Relaxed structures: Im-3m K(110) on Pm-3m NdCd(110)

6 cells of K(110) on 6 of NdCd(110), with [1-1-1] along [1-12]; the film is strained by +1.9% and +1.9% in the plane and −1.2% along its normal. The learned potential PET-MAD placed the film on the substrate, for up to three pairs of terminations. DFT then relaxed up to 6 Å on each side of the interface, with the rest of the substrate held and the rest of the film rigid, and the same atoms of each slab alone.

The interface (Cd30K24Nd30), relaxed in r2SCAN+rVV10:
84
Lattice="7.6454 5.4061 0 -7.6454 10.8122 0 0 0 40.32" pbc="T T F"
Nd -0.003 5.405 7.344
Nd 3.82 5.405 7.344
Nd 7.643 5.405 7.344
Nd -3.825 10.811 7.344
Nd -0.002 10.811 7.344
Nd 3.82 10.811 7.344
Cd -1.91 2.705 7.645
Cd 1.913 2.705 7.645
Cd -5.733 8.111 7.645
Cd -1.91 8.111 7.645
Cd 1.913 8.111 7.645
Cd -1.91 13.517 7.645
Cd -1.906 5.41 10.034
Cd 1.917 5.41 10.034
Cd 5.739 5.41 10.034
Cd -5.729 10.816 10.034
Cd -1.906 10.816 10.034
Cd 1.917 10.816 10.034
Nd -0.007 2.701 10.349
Nd 3.816 2.701 10.349
Nd -3.829 8.107 10.349
Nd -0.007 8.107 10.349
Nd 3.816 8.107 10.349
Nd -0.007 13.513 10.349
Nd 0 0 13.059
Cd -1.911 2.703 13.059
Cd 1.911 2.703 13.059
Nd -3.823 5.406 13.059
Nd 0 5.406 13.059
Nd 3.823 5.406 13.059
Cd -5.734 8.109 13.059
Cd -1.911 8.109 13.059
Cd 1.911 8.109 13.059
Nd -3.823 10.812 13.059
Nd 0 10.812 13.059
Cd -1.911 13.515 13.059
Nd 0.019 2.708 15.713
Cd -1.937 5.386 15.702
Cd 1.933 5.386 15.711
Cd 5.703 5.459 15.712
Cd -5.708 10.826 15.685
Cd -1.928 10.81 15.65
Cd 1.916 10.844 15.664
Nd -3.822 8.105 15.846
Nd 0.004 8.1 15.783
Nd 3.75 8.124 15.779
Nd -3.789 13.528 15.794
Nd -0.001 13.556 15.797
Nd -0.018 10.869 18.224
Nd 0.017 0.064 18.318
Cd -1.903 2.722 18.325
Nd -0.014 5.388 18.313
Nd -3.81 10.78 18.325
Nd 3.818 5.442 18.392
Nd 3.78 10.81 18.37
Cd 1.911 2.741 18.46
Cd -1.824 8.109 18.569
Cd -1.933 13.546 18.572
Cd 1.843 8.12 18.668
Cd 1.858 13.534 18.658
K -3.543 7.946 21.711
K 5.436 8.314 21.702
K -4.528 12.845 21.691
K -0.385 14.44 21.742
K 0.488 10.106 21.843
K 1.386 6.087 21.951
K 4.295 5.093 25.517
K -2.115 11.373 25.54
K 0.446 2.376 25.563
K 2.94 9.586 25.595
K -0.953 6.852 25.67
K -5.919 8.709 25.699
K -2.14 3.266 29.277
K 1.683 5.969 29.277
K -3.414 7.771 29.277
K 0.408 10.474 29.277
K -4.689 12.276 29.277
K -0.866 14.979 29.277
K 0.409 2.363 32.977
K 4.232 5.066 32.977
K -0.865 6.868 32.977
K -5.962 8.671 32.977
K 2.958 9.572 32.977
K -2.139 11.373 32.977

The strained slab of Im-3m K(110) alone (K24), relaxed in r2SCAN+rVV10:
24
Lattice="7.6454 5.4061 0 -7.6454 10.8122 0 0 0 25.6" pbc="T T F"
K 1.546 5.671 7.309
K -3.501 7.477 7.283
K 5.38 8.362 7.289
K 0.325 10.178 7.26
K -4.812 11.974 7.305
K -0.976 14.675 7.299
K 0.383 2.393 10.974
K 4.207 5.09 10.976
K -0.895 6.88 10.977
K -5.962 8.701 10.963
K 2.937 9.59 10.969
K -2.13 11.405 10.954
K -2.165 3.263 14.641
K 1.657 5.966 14.641
K -3.44 7.768 14.641
K 0.383 10.471 14.641
K -4.714 12.273 14.641
K -0.891 14.976 14.641
K 0.384 2.36 18.34
K 4.207 5.063 18.34
K -0.89 6.865 18.34
K -5.987 8.667 18.34
K 2.933 9.568 18.34
K -2.164 11.37 18.34
